Relaxed point defects in LaPdMg (P-62m)

Each is one defect in a periodic cell, named by the atoms that it adds and removes. Nearby atoms may have rearranged, and its site needn't be the most stable one. Unless it was free, the lattice is the bulk crystal's, which may come from another functional.

One interstitial H atom (HLa6Mg6Pd6), relaxed in r2SCAN with the lattice free:
19
Lattice="-3.8615 -6.7195 0 7.75 -0.0156 0 0 0 8.3271" pbc="T T T"
Mg 4.728 -5.184 2.046
Pd -0.05 -4.508 2.045
Pd 3.819 -2.274 2.045
Mg 5.877 -0.03 2.046
Mg 0.851 -1.6 2.118
La -0.673 -6.719 4.129
La 2.201 -3.939 4.129
La 6.046 -2.84 4.129
Pd 7.681 -0.023 4.129
Mg 0.851 -1.6 6.14
Mg 4.728 -5.184 6.212
Pd -0.05 -4.508 6.213
Pd 3.819 -2.274 6.213
Mg 5.877 -0.03 6.212
La 2.2 -3.937 8.293
La 6.108 -2.856 8.293
H 0.856 -1.609 8.293
La 3.171 -0.062 8.293
Pd 7.689 -0.037 8.293
